Relaxed structures from a DFT study of the aqueous cleavage of the Si-O bond of Si(OH)2-O in the ring Si(OH)2O(Si(OH)2O)3 (a cluster model of SiO2) by acid hydrolysis with H3O⁺; 3 further explicit waters

They can include metastable forms and fragments. Learned potentials proposed many of the starting structures.

The reactants' complex (17 H, 16 O and 4 Si atoms, charge +1, singlet), relaxed in B3LYP-D4 in a continuum of water:
37
pbc="F F F"
O 1.619 -1.233 -1.158
Si 2.171 0.194 -0.564
O 3.67 0.564 -1.067
O 1.228 1.41 -1.086
Si -0.295 1.881 -1.434
O -0.988 0.822 -2.463
O -0.297 3.341 -2.146
O -1.168 1.911 -0.065
Si -1.477 1.384 1.444
O -2.175 2.544 2.346
O -2.421 0.056 1.362
O -0.085 1.052 2.204
Si 1.382 0.423 2.459
O 1.108 -0.933 3.337
O 2.383 1.464 3.206
O 2.096 0.06 1.049
O -0.509 -2.528 -0.254
O 0.699 -0.914 -3.68
O -2.457 -1.054 -1.123
O -1.044 -2.303 2.201
H 1.384 -1.241 -2.124
H 4.414 -0.012 -0.838
H -0.403 0.236 -3.01
H 0 4.122 -1.654
H -3.071 2.84 2.126
H -2.563 -0.35 0.469
H 1.855 -1.453 3.673
H 2.179 1.768 4.103
H -1.282 -2.009 -0.665
H 0.336 -2.049 -0.516
H -0.649 -2.462 0.783
H 0.272 -1.674 -4.108
H 1.314 -0.555 -4.342
H -2.066 -0.378 -1.729
H -3.227 -1.434 -1.573
H -1.657 -1.54 2.13
H -0.275 -1.952 2.704

The products' complex (17 H, 16 O and 4 Si atoms, charge +1, singlet), relaxed in B3LYP-D4 in a continuum of water:
37
pbc="F F F"
O 3.428 0.873 -2.384
Si 1.94 0.742 -1.746
O 0.838 1.704 -2.512
O 2.088 1.158 -0.193
Si 1.592 1.968 1.128
O 2.936 2.656 1.735
O 0.499 3.115 0.764
O 0.956 0.907 2.182
Si 0.056 -0.376 2.578
O -0.065 -0.295 4.201
O 0.745 -1.789 2.092
O 0.517 -3.061 -2.919
Si 0.372 -2.032 -1.664
O -1.153 -1.426 -1.529
O 0.781 -2.917 -0.374
O 1.338 -0.745 -1.897
O -1.673 1.067 -1.954
O -1.974 1.957 0.409
O -1.371 -0.276 1.804
O -2.582 -2.311 0.556
H 3.575 0.64 -3.314
H 1.023 2.65 -2.624
H 2.877 3.177 2.55
H -0.436 2.826 0.632
H -0.583 -0.963 4.674
H -1.541 0.063 -1.815
H -1.75 -1.805 -0.828
H 0.765 -2.51 0.526
H 0.338 -2.746 -3.817
H -1.857 1.466 -1.018
H -0.774 1.413 -2.241
H -1.881 1.153 0.984
H -2.807 2.389 0.657
H -1.826 -1.072 1.419
H 1.526 -2.118 2.565
H -2.367 -3.213 0.847
H -3.552 -2.27 0.524

An intermediate (17 H, 16 O and 4 Si atoms, charge +1, singlet), relaxed in B3LYP-D4 in a continuum of water:
37
pbc="F F F"
O 0.322 -2.638 0.206
Si 1.333 -1.61 0.981
O 2.561 -2.542 1.483
O 0.562 -0.897 2.23
Si -0.293 0.434 2.64
O -1.138 0.149 3.999
O 0.705 1.701 2.938
O -1.235 0.888 1.412
Si -1.494 0.913 -0.216
O -1.777 -0.829 -0.385
O -2.98 1.376 -0.761
O -0.162 0.85 -1.169
Si 1.429 0.535 -1.29
O 1.787 -0.186 -2.701
O 2.302 1.904 -1.243
O 1.831 -0.434 -0.028
O -1.656 -1.763 -2.698
O 1.216 3.38 0.803
O 0.691 -2.754 -2.574
O -1.192 2.87 -0.179
H -0.539 -2.215 -0.011
H 3.344 -2.145 1.894
H -1.702 -0.638 4.061
H 1.376 1.631 3.635
H -2.526 -1.181 0.12
H -3.587 0.655 -0.983
H 1.491 -1.118 -2.802
H 2.052 2.536 -0.528
H -0.737 -2.229 -2.731
H -1.766 -1.374 -1.716
H -2.346 -2.435 -2.846
H 1.174 2.877 1.649
H 1.467 4.288 1.031
H 0.733 -2.996 -1.622
H 0.936 -3.544 -3.08
H -0.307 3.159 0.194
H -1.873 3.38 0.29

An intermediate (17 H, 16 O and 4 Si atoms, charge +1, singlet), relaxed in B3LYP-D4 in a continuum of water:
37
pbc="F F F"
O -1.749 2.436 -0.896
Si -0.135 2.384 -0.783
O 0.467 3.877 -1.027
O 0.313 1.801 0.673
Si 0.779 0.642 1.702
O -0.087 0.745 3.086
O 2.398 0.694 1.934
O 0.475 -0.831 1.121
Si -0.072 -1.722 -0.139
O -1.144 -1.036 -1.166
O 0.479 -3.244 -0.375
O 1.313 -1.01 -1.263
Si 1.092 0.065 -2.536
O 2.522 0.265 -3.276
O 0.123 -0.601 -3.651
O 0.556 1.466 -1.936
O -1.364 -2.431 1.006
O 3.503 -1.005 -0.029
O -2.459 -0.625 2.511
O -3.162 0.307 -0.005
H -2.297 1.686 -0.55
H 0.092 4.623 -0.535
H -0.11 1.569 3.597
H 2.837 1.526 2.171
H -1.992 -0.671 -0.808
H 1.174 -3.357 -1.041
H 3.131 0.959 -2.981
H -0.718 -0.942 -3.299
H -1.834 -1.783 1.635
H -2.023 -3.046 0.644
H 2.264 -1.035 -0.819
H 4.249 -0.652 -0.539
H 3.345 -0.362 0.698
H -3.052 -0.902 3.227
H -1.734 -0.105 2.924
H -3.076 0.074 0.947
H -4.104 0.244 -0.222
